Relaxed crystal structures

Th2ZrN4 (Pbam), relaxed in r2SCAN:
{"group": "Pbam", "cell": {"a": 5.961, "b": 10.266, "c": 3.484}, "sites": [["Zr", "2a", 0, 0, 0], ["Th", "4h", 0.0707, 0.3278, 0.5], ["N", "4h", 0.2436, 0.0388, 0.5], ["N", "4g", 0.3585, 0.3025, 0]]}

BeZrN2 (P3m1), relaxed in r2SCANh:
{"group": "P3m1", "cell": {"a": 3.175, "c": 4.853}, "sites": [["Zr", "1a", 0, 0, 0], ["N", "1b", "1/3", "2/3", 0.2126], ["Be", "1b", "1/3", "2/3", 0.5485], ["N", "1c", "2/3", "1/3", 0.7134]]}

Ca4ZrN4 (I4/m), relaxed in r2SCANh:
{"group": "I4/m", "cell": {"a": 8.225, "c": 4.635}, "sites": [["Ca", "8h", 0.1741, 0.3638, 0], ["Zr", "2a", 0, 0, 0], ["N", "8h", 0.0841, 0.7512, 0]]}

Li23Zr12N23 (P31m), relaxed in r2SCAN:
{"group": "P31m", "cell": {"a": 11.371, "c": 5.413}, "sites": [["Zr", "3c", 0.3306, 0, 0], ["Zr", "3c", 0.8289, 0, 0.9492], ["Zr", "6d", 0.3337, 0.5013, -0.0154], ["N", "3c", 0.5013, 0, 0.21], ["N", "2b", "1/3", "2/3", 0.209], ["N", "6d", 0.1662, 0.3314, 0.206], ["Li", "3c", 0.4994, 0, 0.6016], ["Li", "2b", "1/3", "2/3", 0.6038], ["Li", "6d", 0.1623, 0.3381, 0.5925], ["N", "3c", 0.1716, 0, 0.7664], ["N", "3c", 0.6681, 0, 0.7562], ["N", "6d", 0.1679, 0.5022, 0.7625], ["Li", "3c", 0.1485, 0, 0.3862], ["Li", "3c", 0.6716, 0, 0.3648], ["Li", "6d", 0.1681, 0.504, 0.3702]]}

Li31Zr16N31 (P3m1), relaxed in r2SCAN:
{"group": "P3m1", "cell": {"a": 13.129, "c": 5.416}, "sites": [["Zr", "3d", 0.9145, 0.0855, 0.963], ["Zr", "1c", "2/3", "1/3", -0.0033], ["Zr", "3d", 0.4165, 0.5835, -0.0027], ["Zr", "3d", 0.1655, 0.8345, 0.0167], ["Zr", "6e", 0.9176, 0.5831, 0.0033], ["N", "6e", 0.2493, 0.0008, 0.2217], ["N", "3d", 0.2501, 0.7499, 0.2271], ["N", "3d", 0.7502, 0.2498, 0.2224], ["N", "3d", 0.5005, 0.4995, 0.2248], ["Li", "6e", 0.2505, -0.007, 0.6087], ["Li", "3d", 0.2489, 0.7511, 0.6194], ["Li", "3d", 0.7512, 0.2488, 0.6133], ["Li", "3d", 0.5009, 0.4991, 0.619], ["N", "3d", 0.0858, 0.9142, 0.7819], ["N", "1b", "1/3", "2/3", 0.7791], ["N", "3d", 0.5833, 0.4167, 0.777], ["N", "3d", 0.8342, 0.1658, 0.7713], ["N", "6e", 0.0829, 0.4178, 0.7787], ["Li", "3d", 0.0743, 0.9257, 0.402], ["Li", "1b", "1/3", "2/3", 0.3867], ["Li", "3d", 0.5841, 0.4159, 0.3853], ["Li", "3d", 0.8365, 0.1635, 0.3803], ["Li", "6e", 0.0843, 0.421, 0.3861]]}

Li31Zr16N31 (Cm), relaxed in r2SCAN:
{"group": "Cm", "cell": {"a": 22.731, "b": 13.148, "c": 5.42, "beta": 90.06}, "sites": [["Zr", "2a", 0.9145, 0, 0.97], ["Zr", "2a", 0.1646, 0, 0.0214], ["Zr", "2a", 0.4162, 0, -0.0001], ["Zr", "2a", 0.6666, 0, 0.0008], ["Zr", "4b", 0.0451, 0.131, 0.9998], ["Zr", "4b", 0.2911, 0.1242, -0.0037], ["Zr", "4b", 0.5415, 0.1237, 0.0027], ["Zr", "4b", 0.7914, 0.126, 0.0013], ["Zr", "4b", 0.9168, 0.2498, -0.0001], ["Zr", "4b", 0.1677, 0.2491, -0.0129], ["N", "2a", 0.2497, 0, 0.2256], ["N", "2a", 0.5, 0, 0.2237], ["N", "2a", 0.7503, 0, 0.2197], ["N", "4b", 0.1266, 0.1311, 0.2163], ["N", "4b", 0.375, 0.1249, 0.2217], ["N", "4b", 0.625, 0.1234, 0.2208], ["N", "4b", 0.8749, 0.1256, 0.2186], ["N", "4b", 0.0002, 0.25, 0.2255], ["N", "4b", 0.2504, 0.2506, 0.2194], ["Li", "2a", 0.0079, 0, 0.6141], ["Li", "2a", 0.2475, 0, 0.6159], ["Li", "2a", 0.4998, 0, 0.6161], ["Li", "2a", 0.7502, 0, 0.6118], ["Li", "4b", 0.1197, 0.1062, 0.5886], ["Li", "4b", 0.3751, 0.1249, 0.6152], ["Li", "4b", 0.6248, 0.1227, 0.6138], ["Li", "4b", 0.8731, 0.1281, 0.6091], ["Li", "4b", 0.0004, 0.2498, 0.6139], ["Li", "4b", 0.2514, 0.2513, 0.6122], ["N", "2a", 0.0817, 0, 0.8107], ["N", "2a", 0.3331, 0, 0.7767], ["N", "2a", 0.583, 0, 0.7758], ["N", "2a", 0.8339, 0, 0.771], ["N", "4b", 0.2083, 0.1247, 0.7754], ["N", "4b", 0.4584, 0.1248, 0.7772], ["N", "4b", 0.7085, 0.1249, 0.7716], ["N", "4b", 0.959, 0.124, 0.7778], ["N", "4b", 0.0822, 0.2487, 0.7769], ["N", "4b", 0.3334, 0.2496, 0.7741], ["Li", "2a", 0.3324, 0, 0.3851], ["Li", "2a", 0.5832, 0, 0.3833], ["Li", "2a", 0.8354, 0, 0.3771], ["Li", "4b", 0.2083, 0.1301, 0.387], ["Li", "4b", 0.4581, 0.1251, 0.3853], ["Li", "4b", 0.7078, 0.1257, 0.3814], ["Li", "4b", 0.9556, 0.1267, 0.387], ["Li", "4b", 0.0859, 0.2511, 0.3861], ["Li", "4b", 0.3334, 0.2479, 0.3793]]}

Li31Zr16N31 (Cm), relaxed in r2SCAN:
{"group": "Cm", "cell": {"a": 22.802, "b": 13.105, "c": 5.43, "beta": 89.8}, "sites": [["Zr", "2a", 0.9135, 0, 0.975], ["Zr", "2a", 0.1695, 0, -0.0067], ["Zr", "2a", 0.42, 0, -0.0049], ["Zr", "2a", 0.6689, 0, 0], ["Zr", "4b", 0.0456, 0.1316, 0.9976], ["Zr", "4b", 0.295, 0.1244, -0.0047], ["Zr", "4b", 0.543, 0.1246, -0.0212], ["Zr", "4b", 0.7932, 0.1273, -0.0082], ["Zr", "4b", 0.9204, 0.2463, 0.0198], ["Zr", "4b", 0.1695, 0.2507, 0], ["N", "2a", 0.2532, 0, 0.2201], ["N", "2a", 0.5026, 0, 0.2124], ["N", "2a", 0.7513, 0, 0.2146], ["N", "4b", 0.1277, 0.1259, 0.2225], ["N", "4b", 0.3781, 0.1266, 0.223], ["N", "4b", 0.6282, 0.1244, 0.2158], ["N", "4b", 0.875, 0.1214, 0.2219], ["N", "4b", 0.0043, 0.2542, 0.2083], ["N", "4b", 0.2525, 0.2504, 0.2185], ["Li", "2a", 0.01, 0, 0.6388], ["Li", "2a", 0.2532, 0, 0.6117], ["Li", "2a", 0.5019, 0, 0.6054], ["Li", "2a", 0.751, 0, 0.6119], ["Li", "4b", 0.128, 0.1271, 0.6129], ["Li", "4b", 0.3793, 0.1281, 0.6161], ["Li", "4b", 0.6293, 0.1234, 0.6082], ["Li", "4b", 0.8806, 0.1364, 0.6016], ["Li", "4b", 0.9947, 0.2264, 0.5752], ["Li", "4b", 0.2516, 0.2489, 0.6127], ["N", "2a", 0.0869, 0, 0.7827], ["N", "2a", 0.3363, 0, 0.7759], ["N", "2a", 0.5859, 0, 0.7633], ["N", "2a", 0.8372, 0, 0.7604], ["N", "4b", 0.2114, 0.1246, 0.7742], ["N", "4b", 0.4607, 0.1254, 0.7719], ["N", "4b", 0.7112, 0.1256, 0.7703], ["N", "4b", 0.9614, 0.1191, 0.7914], ["N", "4b", 0.0864, 0.2472, 0.7737], ["N", "4b", 0.3361, 0.25, 0.7756], ["Li", "2a", 0.0913, 0, 0.3861], ["Li", "2a", 0.9329, 0, 0.4438], ["Li", "2a", 0.3373, 0, 0.3847], ["Li", "2a", 0.5849, 0, 0.3725], ["Li", "2a", 0.8305, 0, 0.3767], ["Li", "4b", 0.2111, 0.1239, 0.3796], ["Li", "4b", 0.4635, 0.1241, 0.3819], ["Li", "4b", 0.7116, 0.1249, 0.3785], ["Li", "4b", 0.0848, 0.2547, 0.3824], ["Li", "4b", 0.3332, 0.2491, 0.3817]]}
